Relaxed structures: Fm-3m K2O(111) on I41/a SrMoO4(001)

5 cells of K2O(111) on 3 of SrMoO4(001), with [1-21] along [110]; the film is strained by +2.2% and −1.7% in the plane and −0.1% along its normal. The learned potential PET-MAD placed the film on the substrate, for up to three pairs of terminations. DFT then relaxed up to 6 Å on each side of the interface, with the rest of the substrate held and the rest of the film rigid, and the same atoms of each slab alone.

The interface (50 K, 21 Mo, 109 O and 21 Sr atoms), relaxed in r2SCAN+rVV10:
201
Lattice="5.3917 5.3917 0 -10.7834 5.3917 0 0 0 53.76" pbc="T T F"
O -4.559 4.214 7.449
O 0.833 4.214 7.449
O -4.559 9.606 7.449
O -0.838 1.185 7.452
O -6.23 6.576 7.452
O -0.838 6.576 7.452
Mo -0.003 0.002 8.438
Sr -2.7 2.696 8.419
Sr 2.691 2.696 8.419
Mo -5.395 5.394 8.438
Mo -0.003 5.394 8.438
Sr -2.7 8.088 8.419
O -6.684 4.542 9.358
O -1.292 4.542 9.358
O 4.1 4.542 9.358
O -9.496 6.241 9.36
O -4.104 6.241 9.36
O 1.288 6.241 9.36
O -1.272 1.903 10.377
O -4.122 3.488 10.378
O 1.27 3.488 10.378
O -6.663 7.295 10.377
O -1.272 7.295 10.377
O -4.122 8.88 10.378
Mo -0.001 2.695 11.336
Sr -8.09 5.392 11.345
Sr -2.698 5.392 11.345
Sr 2.694 5.392 11.345
Mo -5.393 8.087 11.336
Mo -0.001 8.087 11.336
O 0.76 1.437 12.324
O -6.153 3.954 12.324
O -0.762 3.954 12.324
O -4.631 6.829 12.324
O 0.76 6.829 12.324
O -6.153 9.346 12.324
O -1.934 1.424 13.346
O -3.457 3.968 13.346
O 1.934 3.968 13.346
O -7.326 6.816 13.346
O -1.934 6.816 13.346
O -3.457 9.359 13.346
Sr 0 0 14.326
Mo -2.696 2.696 14.326
Mo 2.696 2.696 14.326
Sr -5.392 5.392 14.326
Sr 0 5.392 14.326
Mo -2.696 8.088 14.326
O 1.424 1.935 15.306
O -6.816 3.457 15.306
O -1.424 3.457 15.306
O -3.968 7.326 15.306
O 1.424 7.326 15.306
O -6.816 8.849 15.306
O -1.424 0.761 16.319
O -3.968 4.63 16.319
O 1.424 4.63 16.319
O -6.816 6.153 16.319
O -1.424 6.153 16.319
O -3.968 10.022 16.319
Sr -5.392 2.696 17.299
Sr 0 2.696 17.299
Mo -8.087 5.392 17.299
Mo -2.696 5.392 17.299
Mo 2.696 5.392 17.299
Sr -5.392 8.088 17.299
O -7.326 4.12 18.279
O -1.935 4.12 18.279
O 3.457 4.12 18.279
O -8.849 6.663 18.279
O -3.457 6.663 18.279
O 1.934 6.663 18.279
O -0.761 1.272 19.292
O -4.63 4.12 19.292
O 0.761 4.12 19.292
O -6.153 6.663 19.292
O -0.761 6.663 19.292
O -4.63 9.512 19.292
Mo 0 0 20.272
Sr -2.696 2.696 20.272
Sr 2.696 2.696 20.272
Mo -5.392 5.392 20.272
Mo 0 5.392 20.272
Sr -2.696 8.088 20.272
O -6.663 4.63 21.252
O -1.272 4.63 21.252
O 4.12 4.63 21.252
O -9.512 6.153 21.252
O -4.12 6.153 21.252
O 1.272 6.153 21.252
O -1.255 1.932 22.287
O -4.129 3.463 22.291
O 1.261 3.462 22.286
O -6.653 7.319 22.289
O -1.262 7.325 22.293
O -4.128 8.848 22.287
Sr -8.091 5.382 23.237
Sr -2.699 5.393 23.242
Sr 2.705 5.401 23.233
Mo -5.391 2.699 23.273
Mo 0.004 2.698 23.272
Mo -5.391 8.085 23.27
O 0.803 1.43 24.244
O -6.183 3.97 24.245
O -0.808 3.963 24.238
O -4.595 6.82 24.248
O 0.814 6.83 24.24
O -6.192 9.352 24.236
O 1.846 3.99 25.202
O -7.277 6.768 25.243
O -1.828 6.801 25.238
O -1.843 1.407 25.252
O -3.524 4.01 25.283
O -3.548 9.359 25.254
Mo 2.677 2.697 26.127
Sr 0.013 5.382 26.137
Mo -2.682 2.699 26.172
Sr -10.768 5.387 26.179
Sr -5.397 5.421 26.176
Mo -2.672 8.085 26.163
O -6.895 8.911 27.101
O 1.491 1.921 27.168
O -1.492 3.505 27.192
O -6.889 3.553 27.153
O -3.81 7.239 27.205
O 1.522 7.25 27.166
K -0.1 2.479 29.552
K -7.642 4.362 29.684
K -3.241 5.579 29.663
K -6.586 8.712 29.721
K 1.015 6.749 29.793
O -10.198 5.137 30.64
O 1.659 4.134 30.73
O -5.875 6.194 30.68
O -2.622 3.066 30.821
O -1.549 7.308 30.794
K 3.529 5.922 31.526
K -8.436 6.945 31.492
K -5.133 3.779 31.613
K -0.811 4.832 31.639
K -4.079 8.018 31.558
K -2.652 2.985 33.45
K 1.681 4.065 33.403
K -10.208 5.137 33.391
K -5.925 6.235 33.4
K -1.587 7.312 33.442
O 3.468 5.855 34.342
O -8.416 6.932 34.317
O -4.116 8.026 34.332
O -5.185 3.723 34.364
O -0.853 4.79 34.379
K -0.146 2.27 35.237
K -7.695 4.426 35.237
K -3.381 5.505 35.237
K 0.932 6.583 35.237
K -6.616 8.74 35.237
K -5.185 3.7 37.064
K -0.871 4.779 37.064
K 3.442 5.857 37.064
K -8.42 6.935 37.064
K -4.106 8.014 37.064
O -0.15 2.267 37.98
O -7.698 4.424 37.98
O -3.385 5.502 37.98
O 0.928 6.581 37.98
O -6.62 8.737 37.98
K -2.662 2.989 38.891
K 1.651 4.067 38.891
K -10.211 5.145 38.891
K -5.897 6.223 38.891
K -1.584 7.302 38.891
K -0.153 2.263 40.718
K -7.701 4.419 40.718
K -3.388 5.497 40.718
K 0.926 6.576 40.718
K -6.623 8.732 40.718
O -2.669 2.979 41.611
O 1.644 4.057 41.611
O -10.218 5.136 41.611
O -5.904 6.214 41.611
O -1.591 7.293 41.611
K -5.195 3.696 42.52
K -0.882 4.775 42.52
K 3.431 5.853 42.52
K -8.43 6.931 42.52
K -4.117 8.01 42.52
K -2.709 2.949 44.34
K 1.605 4.028 44.34
K -5.944 6.184 44.34
K -1.63 7.263 44.34
K -4.865 10.498 44.34
O -5.224 3.675 45.243
O -0.911 4.754 45.243
O 3.403 5.832 45.243
O -8.459 6.91 45.243
O -4.146 7.989 45.243
K -0.206 2.221 46.29
K -7.754 4.378 46.29
K -3.441 5.456 46.29
K 0.872 6.535 46.29
K -6.676 8.691 46.29

The strained slab of Fm-3m K2O(111) alone (50 K and 25 O atoms), relaxed in r2SCAN+rVV10:
75
Lattice="5.3917 5.3917 0 -10.7834 5.3917 0 0 0 30.24" pbc="T T F"
K -0.087 2.325 6.854
K -7.637 4.479 6.854
K -3.318 5.557 6.852
K 0.991 6.636 6.855
K -6.556 8.792 6.853
O -2.623 3.023 7.843
O 1.689 4.101 7.844
O -10.172 5.178 7.843
O -5.859 6.258 7.843
O -1.545 7.335 7.844
K -5.135 3.749 8.74
K -0.822 4.825 8.746
K 3.491 5.903 8.742
K -8.37 6.982 8.741
K -4.058 8.058 8.743
K -2.658 2.995 10.566
K 1.658 4.073 10.566
K -10.204 5.152 10.565
K -5.892 6.23 10.566
K -1.577 7.31 10.565
O -5.173 3.715 11.474
O -0.86 4.793 11.476
O 3.454 5.871 11.475
O -8.408 6.949 11.475
O -4.095 8.028 11.475
K -0.145 2.275 12.386
K -7.693 4.432 12.386
K -3.38 5.51 12.386
K 0.933 6.588 12.386
K -6.615 8.745 12.386
K -5.184 3.706 14.213
K -0.87 4.784 14.213
K 3.443 5.862 14.213
K -8.419 6.941 14.213
K -4.105 8.019 14.213
O -0.149 2.273 15.129
O -7.697 4.429 15.129
O -3.384 5.508 15.129
O 0.93 6.586 15.129
O -6.619 8.743 15.129
K -2.661 2.994 16.04
K 1.652 4.072 16.04
K -10.209 5.151 16.04
K -5.896 6.229 16.04
K -1.583 7.307 16.04
K -0.151 2.268 17.866
K -7.7 4.425 17.866
K -3.386 5.503 17.866
K 0.927 6.581 17.866
K -6.621 8.738 17.866
O -2.668 2.985 18.759
O 1.645 4.063 18.759
O -10.217 5.141 18.759
O -5.903 6.22 18.759
O -1.59 7.298 18.759
K -5.194 3.702 19.669
K -0.881 4.78 19.669
K 3.433 5.859 19.669
K -8.429 6.937 19.669
K -4.116 8.015 19.669
K -2.708 2.955 21.489
K 1.606 4.033 21.489
K -5.942 6.19 21.489
K -1.629 7.268 21.489
K -4.864 10.503 21.489
O -5.223 3.681 22.392
O -0.91 4.759 22.392
O 3.404 5.838 22.392
O -8.458 6.916 22.392
O -4.145 7.994 22.392
K -0.205 2.227 23.439
K -7.753 4.383 23.439
K -3.44 5.462 23.439
K 0.873 6.54 23.439
K -6.675 8.697 23.439
